Relaxed structures: amorphous SiO2/HfO2 with an oxide layer of 50% B and 50% Pb

Each slab has the added oxide between SiO2 below and HfO2 above. Learned potentials melted, quenched and relaxed it. DFT then relaxed only its middle, for up to 12 steps.

A slab (B4Hf24O106Pb4Si24), relaxed in r2SCAN:
162
Lattice="10.5 0 0 0 10.5 0 0 0 29" pbc="T T F"
O 4.413 2.258 5.165
O 3.94 5.146 5.215
O 2.058 3.404 5.354
O 4.41 7.723 5.469
O 2.868 0.084 5.626
O 1.858 6.798 5.624
O 5.436 10.142 5.556
Si 3.628 3.621 5.699
O 9.622 7.086 5.673
O 7.02 7.79 5.831
Si 4.308 0.776 5.914
O 0.536 1.276 5.862
Si 3.434 6.524 5.951
O 0.703 9.109 6.043
Si 5.616 8.594 6.12
O 10.113 3.799 6.194
Si 0.883 2.815 6.283
O 7.891 5.193 6.304
Si 0.564 7.515 6.301
Si 8.194 6.815 6.424
Si 1.424 10.497 6.362
O 8.135 2.381 7.016
Si 8.693 3.921 6.968
O 3.928 3.719 7.288
O 4.317 1.161 7.505
O 3.536 6.479 7.561
O 5.439 8.671 7.737
O 1.507 2.741 7.799
O 0.491 7.145 7.897
O 1.609 0.13 7.984
O 6.822 0.281 8.033
O 8.406 7.182 8.005
Si 4.563 2.6 8.242
Si 7.302 1.797 8.3
O 6.127 2.892 8.34
O 8.848 4.271 8.528
Si 1.221 1.483 8.786
Si 9.74 7.282 8.944
Si 6.03 9.64 8.887
O 10.13 1.569 8.981
Si 3.626 6.513 9.174
O 5.243 6.594 9.577
O 9.83 8.732 9.67
O 4.09 2.626 9.751
O 2.767 7.783 9.785
O 7.813 1.724 9.853
O 7.099 8.954 9.89
O 4.827 10.143 9.858
O 3.108 5.246 10.038
Si 8.838 4.7 10.066
O 9.703 6.095 10.088
O 1.855 1.54 10.264
Si 9.342 1.804 10.361
O 7.321 5.039 10.575
O 9.45 3.386 10.896
Si 6.029 6.007 10.867
Si 3.153 2.215 10.979
Si 9.978 9.366 11.166
O 9.804 0.519 11.271
Si 2.364 8.005 11.36
Si 7.117 8.739 11.495
Si 4.566 10.129 11.467
O 0.928 8.772 11.644
Si 3.282 5.111 11.727
O 3.924 1.069 11.85
O 2.76 3.534 11.807
O 4.969 5.202 11.803
O 6.593 7.234 11.779
O 3.539 8.974 11.949
O 8.652 8.881 12.02
O 2.471 6.541 12.091
O 6.038 9.797 12.154
Pb 7.096 4.023 13.458
O 3.271 4.953 13.607
O 4.198 2.694 13.968
B 4.187 4.051 14.162
O 7.626 5.985 14.358
O 0.293 6.01 14.643
O 1.281 0.971 14.818
O 5.249 4.616 14.886
O 9.181 3.657 14.964
Pb 5.318 7.151 15.05
Hf 2.052 5.601 15.243
Hf 3.154 1.613 15.293
O 7.075 2.694 15.392
Pb 7.757 0.008 15.457
B 8.475 2.714 15.63
Hf 9.076 5.658 15.555
O 3.12 7.26 15.603
B 0.678 0.204 15.748
O 10.078 9.872 15.693
O 2.419 3.585 15.755
O 3.702 10.251 15.791
O 8.943 1.727 16.433
O 4.289 2.332 16.935
Hf 6.074 3.736 16.93
O 1.331 0.14 17.012
O 9.005 7.121 16.96
Hf 3.224 8.813 17.133
O 6.055 0.26 17.163
O 7.942 4.7 17.181
O 1.55 5.433 17.239
O 5.082 7.798 17.346
O 4.567 4.971 17.392
O 1.294 8.108 17.374
O 8.004 9.534 17.624
Hf 10.027 9.043 17.695
Hf 2.723 3.746 17.812
O 0.962 2.705 18.106
B 6.848 10.108 18.058
O 6.352 2.706 18.574
Hf 4.931 1.26 18.739
Pb 9.029 2.555 18.719
Hf 8.542 6.183 18.756
Hf 4.72 6.403 18.811
O 3.308 10.302 18.846
Hf 1.59 1.012 18.856
Hf 1.341 6.632 18.856
O 3.111 7.643 18.971
O 3.228 2.333 19.218
O 10.024 7.638 19.191
O 10.328 10.437 19.202
O 10.054 5.028 19.274
O 6.612 5.691 19.259
O 6.421 10.24 19.344
O 3.003 5.144 19.353
O 1.375 1.086 20.954
O 4.876 1.084 20.952
O 8.377 1.084 20.952
O 1.375 6.337 20.961
O 4.875 6.335 20.956
O 8.38 6.334 20.959
O 4.878 9.058 21.149
O 1.378 3.811 21.154
O 4.876 3.81 21.152
O 8.379 3.809 21.152
O 1.378 9.059 21.151
O 8.382 9.057 21.151
Hf 3.127 4.925 21.444
Hf 6.629 4.923 21.443
Hf 10.128 4.925 21.445
Hf 3.128 10.174 21.437
Hf 6.63 10.172 21.436
Hf 10.129 10.174 21.438
Hf 1.377 2.337 22.54
Hf 4.877 2.335 22.538
Hf 8.378 2.335 22.538
Hf 1.378 7.59 22.544
Hf 4.878 7.588 22.54
Hf 8.38 7.587 22.542
O 3.13 1.043 22.907
O 6.628 1.043 22.905
O 10.125 1.042 22.91
O 3.133 6.294 22.916
O 6.625 6.295 22.911
O 10.126 6.292 22.92
O 3.126 3.483 22.967
O 6.628 3.483 22.965
O 10.128 3.482 22.968
O 3.127 8.736 22.964
O 6.63 8.735 22.963
O 10.13 8.734 22.967

A slab (B4Hf24O106Pb4Si24), relaxed in r2SCAN:
162
Lattice="10.5 0 0 0 10.5 0 0 0 29" pbc="T T F"
O 0.461 9.756 5.084
O 0.655 1.933 5.189
O 9.621 7.134 5.279
O 3.019 0.403 5.517
O 9.746 4.379 5.583
Si 1.363 0.512 5.693
Si 9.87 8.713 5.778
O 8.379 9.39 5.767
Si 10.28 2.947 6.174
Si 9.252 5.818 6.227
O 5.738 10.232 6.197
O 7.651 5.815 6.632
O 3.642 8.702 6.635
Si 4.124 10.233 6.574
O 8.962 2.128 6.712
O 4.944 6.432 6.71
Si 7.14 9.61 6.824
O 2.16 6.698 7.173
O 0.056 8.493 7.23
O 1.25 0.537 7.31
Si 3.674 7.267 7.346
Si 6.43 6.566 7.425
O 0.745 3.134 7.49
O 6.796 8.162 7.488
O 10.139 5.967 7.583
Si 0.728 7.141 7.826
O 7.773 0.113 7.938
O 4.055 0.388 8.068
Si 8.644 1.46 8.164
Si 0.999 1.764 8.346
O 6.143 5.999 8.947
O 3.961 7.389 8.941
O 10.035 1.341 8.975
O 7.577 2.396 8.994
O 0.943 7.43 9.385
Si 4.611 10.227 9.522
O 1.921 2.124 9.621
Si 5.311 7.227 9.834
O 5.598 8.908 9.755
O 5.535 0.93 10.13
Si 6.916 1.734 10.31
O 3.225 9.998 10.322
O 9.658 9.197 10.374
O 2.128 4.648 10.73
Si 0.186 7.977 10.678
O 8.02 0.681 10.816
Si 2.489 3.031 10.84
O 3.981 2.713 11.217
O 9.731 6.784 11.238
O 5.285 6.676 11.331
Si 8.728 9.919 11.449
O 6.772 2.803 11.513
O 1.287 8.603 11.677
Si 2.651 9.511 11.781
O 7.606 8.881 12.024
O 8.516 4.577 12.329
O 1.736 3.084 12.418
Si 1.89 4.777 12.371
O 3.742 8.56 12.43
Si 9.521 5.833 12.518
O 2.495 0.356 12.658
Si 7.539 3.389 12.804
O 9.505 10.464 12.799
Pb 4.505 1.433 12.889
O 0.503 5.364 12.906
O 3.103 5.496 13.114
Hf 4.525 6.936 13.184
B 6.969 9.107 13.195
O 8.385 2.224 13.573
O 8.919 6.71 13.723
O 6.343 3.757 13.832
O 6.155 8.209 13.763
Si 8.567 0.662 13.947
O 7.139 10.334 13.888
Pb 1.19 1.736 14.269
B 5.656 4.472 14.775
O 5.523 5.796 14.757
O 3.737 7.91 14.98
O 3.406 2.184 15.139
O 0.808 3.703 15.256
Si 9.19 7.058 15.255
O 9.23 0.48 15.402
O 0.173 7.844 15.414
O 8.274 8.358 15.683
O 5.072 3.759 15.857
Pb 5.872 8.788 15.928
B 3.896 3.025 16.05
Hf 2.239 7.856 16.153
O 8.914 5.861 16.261
Hf 9.801 9.421 16.535
O 2.178 5.986 16.591
O 1.331 9.866 16.702
Hf 1.324 4.26 16.938
O 3.257 3.313 17.308
Pb 5.085 5.596 17.645
O 3.378 8.142 17.768
O 0.632 2.417 17.976
O 7.115 4.434 18.036
O 9.828 7.855 17.993
O 6.899 7.218 18.057
Hf 1.517 0.627 18.337
O 10.368 4.876 18.252
Hf 8.594 5.865 18.262
O 9.895 0.049 18.358
O 7.246 10.064 18.364
O 3.559 0.95 18.623
Si 8.477 0.186 19.188
B 4.592 0.495 19.441
Hf 3.413 3.019 19.597
O 1.619 9.572 19.614
Hf 0.14 3.449 19.708
Hf 6.995 3.357 19.714
O 5.061 4.102 19.674
O 1.949 4.293 19.672
Hf 3.282 8.166 19.697
Hf 6.811 8.351 19.661
O 4.864 9.693 19.675
O 8.347 1.675 19.835
Hf 10.434 8.378 19.782
O 8.687 4.295 20.04
O 5.21 1.548 20.108
O 8.567 7.026 20.115
O 5.076 7.174 20.134
O 1.557 1.767 20.191
O 1.554 7.109 20.164
O 8.67 9.562 20.334
O 3.353 2.906 21.818
O 6.854 2.907 21.818
O 10.355 2.904 21.82
O 3.356 8.156 21.816
O 6.858 8.157 21.815
O 10.358 8.157 21.814
O 3.355 0.379 22.011
O 6.857 0.381 22.012
O 10.355 0.378 22.014
O 3.356 5.629 22.013
O 6.853 5.629 22.013
O 10.352 5.629 22.015
Hf 1.604 1.493 22.302
Hf 5.106 1.494 22.3
Hf 8.607 1.494 22.303
Hf 1.604 6.743 22.298
Hf 5.105 6.744 22.299
Hf 8.602 6.743 22.3
Hf 3.354 4.157 23.403
Hf 6.852 4.157 23.402
Hf 10.354 4.157 23.404
Hf 3.355 9.407 23.4
Hf 6.856 9.408 23.4
Hf 10.355 9.405 23.401
O 1.605 0.052 23.828
O 5.104 0.053 23.825
O 8.604 0.054 23.829
O 1.605 2.861 23.775
O 5.104 2.86 23.773
O 8.606 2.862 23.775
O 1.604 5.303 23.826
O 5.104 5.303 23.827
O 8.601 5.303 23.829
O 1.604 8.111 23.769
O 5.107 8.113 23.77
O 8.605 8.112 23.771

A slab (B4Hf24O106Pb4Si24), relaxed in r2SCAN:
162
Lattice="10.5 0 0 0 10.5 0 0 0 29" pbc="T T F"
O 3.448 8.718 5.096
O 6.03 9.548 5.225
O 0.634 7.739 5.25
O 8.596 8.468 5.584
O 4.009 0.845 5.692
Si 2.166 7.961 5.821
Si 4.506 9.771 5.807
O 7.993 0.663 5.857
O 9.42 3.087 5.975
O 2.666 6.396 6.048
Si 7.485 9.611 5.998
O 9.349 5.873 6.067
Si 9.773 7.464 6.14
O 10.472 0.589 6.241
O 3.148 3.468 6.159
Si 9.185 1.55 6.535
Si 3.411 1.947 6.754
Si 9.834 4.478 6.78
Si 2.521 4.906 6.755
O 0.948 4.583 6.929
O 1.863 9.152 6.936
Si 1.078 0.036 7.297
O 2.069 1.305 7.412
O 4.611 9.432 7.404
O 7.209 9.273 7.561
O 10.144 7.732 7.716
O 8.902 1.745 8.135
O 4.399 2.02 8.052
O 3.348 5.159 8.113
O 9.188 4.302 8.269
Si 5.838 8.989 8.359
O 0.243 10.16 8.637
O 5.655 7.423 8.747
Si 10.169 8.689 9.014
Si 9.283 2.945 9.155
O 3.071 7.359 9.52
Si 3.115 5.756 9.575
Si 4.274 2.362 9.675
O 0.289 2.908 9.726
O 5.947 9.716 9.82
O 2.874 3.126 9.94
O 6.981 5.47 9.874
O 0.692 7.984 9.999
O 8.881 8.86 9.974
O 5.618 3.162 10.097
Si 5.772 6.52 10.075
O 1.692 5.269 10.166
O 8.172 3.124 10.303
O 2.809 9.71 10.27
O 4.489 5.565 10.408
Si 1.467 3.69 10.499
Si 2.17 8.242 10.493
Si 6.877 4.038 10.599
O 4.158 1.256 10.858
O 9.132 0.783 11.137
O 6.002 7.506 11.328
Si 6.077 9.12 11.347
Si 9.014 9.736 11.361
Si 3.488 10.466 11.541
O 1.181 3.642 12.08
O 2.089 8.005 12.103
O 7.506 9.474 12.055
O 6.941 4.312 12.219
O 4.803 9.704 12.178
O 9.272 4.84 12.44
O 10.224 9.226 12.39
Pb 7.625 1.679 12.548
O 2.26 0.005 12.639
B 7.974 4.932 12.992
Si 1.299 9.179 12.96
Si 10.41 3.833 13.07
O 9.677 2.378 13.311
O 7.725 5.48 14.176
O 1.154 8.792 14.505
O 0.26 4.154 14.598
Pb 9.226 7.497 14.607
O 7.802 1.9 15.002
O 3.486 1.326 15.128
O 7.834 9.127 15.13
Hf 9.79 2.471 15.409
B 4.122 0.201 15.636
O 2.544 6.356 15.624
O 3.596 9.447 15.706
O 2.863 3.949 15.806
Hf 7.5 0.23 16.087
O 1.147 1.847 16.106
Si 2.699 2.349 16.135
O 5.364 0.42 16.213
Pb 6.742 4.197 16.204
B 2.374 5.178 16.248
Hf 2.051 8.23 16.302
O 9.4 0.735 16.642
O 9.173 3.793 16.791
O 0.111 7.725 16.853
Pb 5.377 7.956 17.249
O 1.714 5.199 17.513
O 3.418 2.076 17.597
O 6.859 5.906 17.716
O 1.677 9.796 17.762
O 6.654 2.334 17.906
O 6.964 9.985 17.918
O 3.163 7.414 18.022
B 9.951 7.742 18.053
Hf 0.228 0.7 18.171
Hf 10.424 4.463 18.233
Hf 5.203 0.885 18.393
O 0.795 2.635 18.471
O 9.586 6.516 18.611
O 9.604 8.936 18.659
O 4.518 9.502 18.708
O 9.07 0.996 19.378
O 3.704 4.395 19.442
Hf 2.573 6.015 19.431
Hf 2.635 2.725 19.527
O 8.972 4.201 19.534
Hf 7.673 5.934 19.482
Hf 2.678 9.575 19.543
Hf 7.711 2.618 19.585
Hf 7.956 9.699 19.595
O 3.85 1.139 19.849
O 6.988 7.862 19.921
O 1.337 0.655 19.986
O 1.181 4.595 19.997
O 6.561 0.843 20.065
O 6.568 4.319 20.083
O 1.656 7.863 20.075
O 2.545 2.627 21.684
O 7.795 2.617 21.685
O 2.548 6.115 21.678
O 7.797 6.119 21.682
O 2.547 9.618 21.683
O 7.798 9.613 21.684
O 0.018 2.622 21.875
O 5.27 2.616 21.877
O 0.021 6.119 21.871
O 5.272 6.116 21.875
O 0.023 9.622 21.877
O 5.271 9.616 21.875
Hf 1.136 0.872 22.167
Hf 6.386 0.866 22.168
Hf 1.138 4.37 22.165
Hf 6.387 4.368 22.167
Hf 1.139 7.868 22.163
Hf 6.39 7.866 22.168
Hf 3.801 2.618 23.266
Hf 9.052 2.619 23.268
Hf 3.803 6.116 23.263
Hf 9.055 6.117 23.265
Hf 3.803 9.615 23.265
Hf 9.053 9.617 23.266
O 2.509 0.874 23.637
O 7.758 0.867 23.638
O 2.51 4.374 23.64
O 7.761 4.371 23.638
O 2.511 7.867 23.634
O 7.762 7.868 23.641
O 4.949 0.865 23.69
O 10.2 0.87 23.693
O 4.952 4.367 23.691
O 10.202 4.369 23.691
O 4.952 7.866 23.691
O 10.203 7.867 23.687

A slab (B4Hf24O106Pb4Si24), relaxed in r2SCAN:
162
Lattice="10.5 0 0 0 10.5 0 0 0 29" pbc="T T F"
O 0.962 0.732 5.246
O 6.463 9.793 5.192
O 8.982 10.395 5.253
O 8.366 7.775 5.43
O 3.79 0.089 5.474
O 9.45 2.54 5.494
O 7.145 3.904 5.573
O 9.337 5.275 5.803
Si 7.912 9.303 5.771
Si 9.97 1.032 5.853
O 4.889 5.607 5.876
O 4.597 8.189 5.921
Si 5.062 9.721 6.03
Si 2.286 0.317 6.11
O 4.737 3.018 6.116
Si 8.681 3.822 6.141
Si 5.747 4.28 6.308
Si 9.066 6.73 6.485
Si 4.341 6.861 6.781
O 0.046 7.358 6.815
O 1.889 9.407 6.822
O 2.49 1.681 6.984
O 2.732 6.909 7.127
Si 3.699 2.698 7.306
Si 1.471 7.931 7.379
O 7.829 9.237 7.405
O 9.979 0.842 7.469
O 5.452 10.163 7.569
O 8.011 6.479 7.745
O 8.748 3.639 7.761
O 3.157 4.156 7.846
O 6.177 4.528 7.859
O 5.326 6.929 8.091
O 4.516 2.015 8.525
O 0.675 4.201 8.485
Si 6.609 5.971 8.466
Si 6.807 9.943 8.46
Si 9.305 0.764 8.942
O 7.656 0.739 8.955
Si 9.726 3.656 9.042
O 1.238 8.16 8.968
Si 2.16 4.152 9.11
O 6.442 8.938 9.627
O 9.805 9.897 9.647
O 9.769 2.146 9.664
O 2.429 2.737 9.898
Si 3.922 2.07 10.046
O 2.532 5.381 10.079
O 6.806 6.332 10.054
Si 0.105 8.546 10.055
O 9.162 4.657 10.165
O 9.657 7.249 10.281
O 3.839 0.573 10.699
Si 6.561 7.789 10.736
O 4.712 3 11.158
Si 9.58 5.863 11.179
O 0.811 8.879 11.463
Si 2.163 5.559 11.655
O 5.238 7.802 11.728
O 0.559 5.473 11.767
O 7.45 8.582 11.931
O 2.621 7.024 12.151
Si 3.872 0.266 12.298
O 8.623 6.039 12.431
O 2.829 4.331 12.483
Si 4.039 3.258 12.646
Si 1.81 8.364 12.612
Si 6.037 8.788 12.781
O 2.869 9.612 12.822
O 5.356 10.269 12.788
O 3.495 1.707 13.011
O 4.985 3.705 13.855
O 1.028 8.039 13.977
Pb 9.148 7.337 14.129
O 6.301 8.198 14.245
Pb 7.519 3.714 15.152
O 9.281 5.295 15.179
B 4.707 4.09 15.303
O 3.322 4.542 15.432
B 10.226 4.447 15.649
B 6.269 8.467 15.602
Pb 3.411 1.099 15.689
O 5.628 5.177 15.655
Pb 2.69 7.969 15.672
O 9.909 3.14 15.93
B 2.164 4.041 15.883
O 1.042 4.925 15.886
O 5.032 2.862 16.124
O 5.615 9.567 16.056
O 1.96 2.764 16.349
O 6.908 7.596 16.44
O 1.651 9.761 16.547
Hf 5.97 6.051 17.481
O 7.115 4.16 17.61
O 2.202 7.138 17.709
O 9.641 0.89 17.811
Hf 0.278 2.727 17.791
O 4.306 0.833 17.909
O 6.842 1.013 17.936
O 9.74 4.58 18.013
O 4.81 7.804 18.004
Hf 5.646 2.713 18.135
O 4.618 4.587 18.115
O 10.081 7.932 18.088
Hf 5.697 9.749 18.083
Hf 0.545 9.862 18.145
Hf 0.664 6.038 18.47
O 1.506 1.286 18.647
O 1.632 4.132 18.595
O 7.371 6.328 19.015
O 7.318 9.419 19.21
Hf 8.334 0.975 19.386
Hf 8.305 4.414 19.388
Hf 3.296 7.762 19.42
Hf 8.625 7.914 19.495
O 2.052 9.441 19.452
Hf 3.14 0.727 19.555
Hf 3.29 4.583 19.585
O 7.1 2.748 19.71
O 4.203 2.638 19.849
O 9.671 2.663 19.775
O 4.544 9.656 19.907
O 1.971 6.231 19.981
O 9.74 6.152 20.012
O 9.72 9.769 19.962
O 4.516 6.194 20.057
O 3.312 0.925 21.619
O 8.565 0.931 21.605
O 3.313 4.414 21.626
O 8.565 4.426 21.605
O 3.315 7.913 21.618
O 8.567 7.924 21.602
O 0.59 0.927 21.814
O 5.836 0.927 21.802
O 0.591 4.425 21.817
O 5.838 4.425 21.808
O 0.593 7.927 21.809
O 5.839 7.923 21.799
Hf 4.718 2.675 22.104
Hf 9.975 2.677 22.096
Hf 4.72 6.173 22.103
Hf 9.976 6.177 22.093
Hf 4.722 9.673 22.096
Hf 9.977 9.677 22.094
Hf 2.058 0.923 23.205
Hf 7.306 0.927 23.187
Hf 2.056 4.422 23.21
Hf 7.309 4.427 23.19
Hf 2.058 7.922 23.203
Hf 7.309 7.926 23.185
O 0.906 2.674 23.634
O 3.349 2.667 23.583
O 6.157 2.676 23.624
O 8.596 2.68 23.562
O 0.905 6.177 23.63
O 3.348 6.171 23.578
O 6.158 6.18 23.624
O 8.597 6.18 23.557
O 0.906 9.674 23.631
O 3.349 9.668 23.566
O 6.158 9.677 23.617
O 8.597 9.677 23.555

A slab (B4Hf24O106Pb4Si24), relaxed in r2SCAN:
162
Lattice="10.5 0 0 0 10.5 0 0 0 29" pbc="T T F"
O 3.967 4.629 5.057
O 3.258 1.998 5.293
O 1.226 3.705 5.349
O 4.621 7.228 5.39
Si 2.859 3.557 5.652
O 6.643 5.344 5.72
Si 5.016 5.669 5.804
O 9.648 1.973 6.121
O 9.304 4.615 6.1
O 6.356 9.007 6.055
O 3.869 9.921 6.109
O 8.404 7.239 6.158
Si 10.417 3.417 6.331
Si 4.815 8.59 6.324
O 8.76 9.915 6.282
Si 3.644 0.997 6.539
Si 8.084 5.656 6.485
Si 7.81 8.662 6.687
Si 8.967 0.831 7.069
O 5.014 1.647 7.128
O 2.965 3.715 7.264
O 4.716 5.544 7.382
O 7.546 1.38 7.628
O 2.458 1.23 7.681
O 0.539 3.223 7.85
O 4.599 8.04 7.854
O 2.336 6.853 8.038
O 8.011 5.58 8.114
Si 2.073 2.758 8.216
Si 6.07 1.26 8.275
Si 3.93 6.607 8.28
O 7.625 8.585 8.32
O 9.85 0.458 8.364
O 5.637 10.237 8.643
O 10.43 6.488 8.838
O 0.984 8.976 8.929
Si 1.226 7.395 9.088
Si 9.055 5.731 9.35
Si 6.797 9.4 9.427
Si 0.338 10.389 9.493
O 5.954 2.188 9.578
O 2.799 3.231 9.583
O 1.319 1.168 9.931
O 4.173 6.299 9.851
O 9.344 4.237 9.963
O 7.803 10.496 10.173
O 8.319 6.516 10.592
O 1.751 7.079 10.588
O 6.313 8.844 10.911
O 10.305 10.341 11.031
Si 3.088 3.325 11.14
Si 3.118 6.371 11.075
Si 6.046 2.313 11.182
Si 8.955 3.59 11.408
Si 0.74 1.268 11.536
O 7.378 3.19 11.517
O 4.621 2.986 11.605
O 2.782 4.869 11.598
Si 7.147 10.115 11.634
O 9.947 2.369 11.803
O 6.207 0.897 12.005
O 1.957 2.527 11.954
Si 8.367 6.345 12.214
O 3.633 7.173 12.352
O 9.12 4.88 12.466
O 9.22 7.592 12.794
O 1.317 0.474 12.868
O 8.086 9.704 12.877
O 6.928 6.28 12.979
B 9.175 8.895 13.201
Pb 1.17 4.112 13.782
O 10.13 9.387 14.061
Si 1.142 10.027 14.139
Hf 3.134 7.138 14.197
O 2.34 8.956 14.341
O 3.287 4.928 14.368
Si 6.202 6.033 14.421
O 5.611 4.489 14.491
O 1.215 6.469 14.476
B 4.306 4.041 14.61
O 5.027 7.068 14.834
O 4.019 2.767 15.074
O 1.249 0.524 15.445
O 9.612 6.555 15.497
O 7.302 6.178 15.595
B 0.471 6.312 15.627
B 8.575 5.772 15.901
Pb 9.474 1.688 16.118
O 1.29 3.228 16.142
Hf 2.634 1.861 16.213
O 8.764 4.632 16.602
O 1.052 5.857 16.747
O 7.771 0.344 16.932
Pb 5.438 10.031 17.112
Pb 4.975 4.595 17.656
O 2.794 0.562 17.796
O 3.146 3.006 17.934
O 10.373 0.395 18.039
Hf 1.388 4.335 18.041
O 3.088 8.389 18.096
O 6.854 8.647 18.145
O 10.114 2.94 18.15
O 10.231 8.379 18.166
O 6.859 3.328 18.282
Hf 8.603 9.745 18.344
Hf 1.509 9.576 18.501
Hf 8.627 4.339 18.584
O 2.75 5.495 18.875
O 5.197 0.773 19.023
O 10.476 5.274 19.195
O 5.233 6.159 19.209
O 8.157 6.147 19.275
Hf 3.265 1.761 19.59
Hf 3.403 7.185 19.628
O 8.362 0.686 19.709
Hf 10.319 1.687 19.738
Hf 6.641 1.967 19.731
Hf 10.066 7.122 19.727
Hf 6.629 7.45 19.725
O 1.558 0.427 20.017
O 1.502 3.008 20.031
O 1.445 8.135 20.132
O 4.887 2.998 20.229
O 8.519 8.477 20.21
O 8.553 3.144 20.253
O 4.945 8.46 20.275
O 3.223 1.932 21.848
O 6.72 1.934 21.846
O 10.218 1.931 21.843
O 3.222 7.182 21.846
O 6.716 7.182 21.848
O 10.221 7.181 21.843
O 3.224 4.459 22.039
O 6.717 4.46 22.04
O 10.222 4.457 22.038
O 3.223 9.708 22.039
O 6.719 9.71 22.038
O 10.221 9.709 22.038
Hf 1.473 3.343 22.326
Hf 4.97 3.342 22.33
Hf 8.47 3.343 22.328
Hf 1.471 8.594 22.325
Hf 4.971 8.592 22.329
Hf 8.47 8.594 22.327
Hf 3.223 0.678 23.43
Hf 6.721 0.679 23.43
Hf 10.222 0.681 23.427
Hf 3.223 5.928 23.43
Hf 6.72 5.928 23.432
Hf 10.222 5.929 23.427
O 1.467 1.974 23.8
O 4.975 1.972 23.806
O 8.473 1.973 23.802
O 1.468 7.223 23.796
O 4.971 7.221 23.804
O 8.473 7.22 23.797
O 1.474 4.781 23.853
O 4.969 4.778 23.861
O 8.47 4.779 23.854
O 1.473 10.033 23.851
O 4.972 10.03 23.857
O 8.47 10.031 23.853

A slab (B4Hf24O106Pb4Si24), relaxed in r2SCAN:
162
Lattice="10.5 0 0 0 10.5 0 0 0 29" pbc="T T F"
O 2.502 4.258 5.053
O 5.231 5.897 5.275
O 10.445 3.09 5.472
Si 3.899 4.96 5.703
O 7.493 2.953 5.897
O 7.966 6.501 5.932
O 4.702 3.563 6.03
Si 1.437 3.488 6.066
Si 9.06 3.06 6.412
Si 6.396 6.218 6.419
O 0.376 6.528 6.445
O 2.119 2.193 6.73
O 3.147 6.063 6.675
Si 6.14 3.351 6.779
Si 9.309 6.097 6.815
O 9.16 4.525 7.056
O 5.918 7.503 7.275
O 9.197 1.808 7.445
O 1.319 4.409 7.426
O 6.425 4.864 7.357
Si 1.668 5.991 7.366
O 5.834 2.175 7.849
O 5.696 10.062 8.014
O 3.481 0.656 8.095
Si 2.323 1.757 8.283
O 9.209 6.753 8.263
Si 6.169 8.598 8.435
Si 5.029 0.92 8.514
O 7.749 8.847 8.626
O 0.892 1.212 8.804
O 1.892 6.64 8.845
Si 9.854 1.72 8.928
O 2.984 2.869 9.266
Si 8.856 7.901 9.34
O 9.78 3.156 9.68
O 10.395 8.298 9.67
O 5.555 8.143 9.827
O 9.209 0.636 9.958
Si 0.808 6.97 10.038
O 4.994 1.33 10.105
O 0.024 5.566 10.357
Si 3.732 2.262 10.604
Si 9.505 4.356 10.704
O 7.966 4.884 10.695
O 8.291 7.408 10.788
O 1.413 7.389 11.441
Si 5.412 7.98 11.417
O 2.666 1.468 11.473
O 4.125 3.604 11.473
Si 9.123 0.667 11.578
Si 7.68 6.175 11.649
O 3.849 7.965 11.625
O 8.109 1.922 11.856
O 6.14 6.591 11.86
O 8.416 9.865 12.2
O 9.744 3.887 12.266
O 5.953 9.195 12.322
O 0.059 0.789 12.351
Si 2.477 8.066 12.415
B 7.03 2.011 12.68
Pb 1.834 3.047 12.718
O 6.271 3.131 12.677
O 2.107 9.577 12.834
Si 4.767 3.627 12.993
O 8.35 5.831 13.13
Si 7.124 9.853 13.194
O 6.746 0.94 13.521
O 4.604 5.136 13.543
Si 0.951 10.488 13.508
Si 9.031 4.409 13.682
O 2.575 7.069 13.669
O 3.891 2.64 13.921
O 1.542 1.242 14.443
Si 3.815 6.294 14.405
O 0.097 9.489 14.418
O 7.96 3.549 14.542
O 7.454 9.163 14.597
O 10.321 4.333 14.705
O 4.811 7.374 14.967
O 9.327 1.293 15.211
O 2.84 5.451 15.405
Hf 0.28 2.588 15.608
O 5.527 1.794 15.848
Pb 6.834 7.103 15.837
Hf 9.162 9.648 15.833
Hf 3.632 1.642 15.864
Hf 7.436 2.033 15.892
O 2.241 3.268 15.975
O 9.187 7.71 16.096
Pb 1.016 7.619 16.244
B 2.849 4.465 16.322
O 3.292 10.224 16.273
O 7.769 0.236 16.959
O 0.104 9.664 17.319
B 3.408 9.508 17.41
O 10.411 2.731 17.486
O 7.518 3.156 17.474
O 3.448 4.669 17.501
O 3.164 8.156 17.517
Pb 9.081 5.246 17.556
O 3.581 2.045 17.857
O 6.914 8.293 17.998
O 0.254 7.314 18.618
O 3.736 10.038 18.669
Hf 7.468 10.21 18.872
O 0.255 4.971 19.02
O 7.374 5.358 19.065
B 0.852 6.186 19.143
O 6.296 1.214 19.248
O 9.282 0.644 19.307
Hf 0.084 9.441 19.285
Hf 6.991 3.104 19.391
Hf 3.543 4.729 19.418
O 4.833 6.337 19.434
O 1.368 0.799 19.459
Hf 0.084 2.426 19.456
Hf 3.563 8.016 19.538
Hf 3.277 1.337 19.582
O 2.185 6.255 19.593
Hf 6.761 7.154 19.614
O 2.081 3.264 19.993
O 5.117 3.59 20.047
O 8.634 8.742 19.98
O 8.848 3.291 20.087
O 5.417 8.74 20.142
O 1.832 8.853 20.147
O 0.06 2.168 21.714
O 3.557 2.168 21.715
O 7.059 2.17 21.713
O 0.061 7.418 21.716
O 3.558 7.418 21.717
O 7.062 7.419 21.716
O 0.065 4.695 21.911
O 3.564 4.694 21.91
O 7.064 4.697 21.908
O 0.063 9.944 21.91
O 3.563 9.944 21.911
O 7.064 9.945 21.908
Hf 1.813 3.58 22.2
Hf 5.314 3.581 22.198
Hf 8.814 3.582 22.198
Hf 1.813 8.83 22.202
Hf 5.313 8.832 22.2
Hf 8.813 8.831 22.201
Hf 0.064 0.917 23.298
Hf 3.564 0.917 23.299
Hf 7.064 0.917 23.297
Hf 0.066 6.166 23.301
Hf 3.566 6.165 23.301
Hf 7.065 6.166 23.3
O 1.81 2.21 23.673
O 5.311 2.211 23.669
O 8.811 2.211 23.67
O 1.816 5.018 23.726
O 5.316 5.019 23.724
O 8.815 5.02 23.724
O 1.81 7.46 23.676
O 5.311 7.461 23.672
O 8.813 7.461 23.674
O 1.814 10.268 23.725
O 5.315 10.27 23.723
O 8.813 10.269 23.724
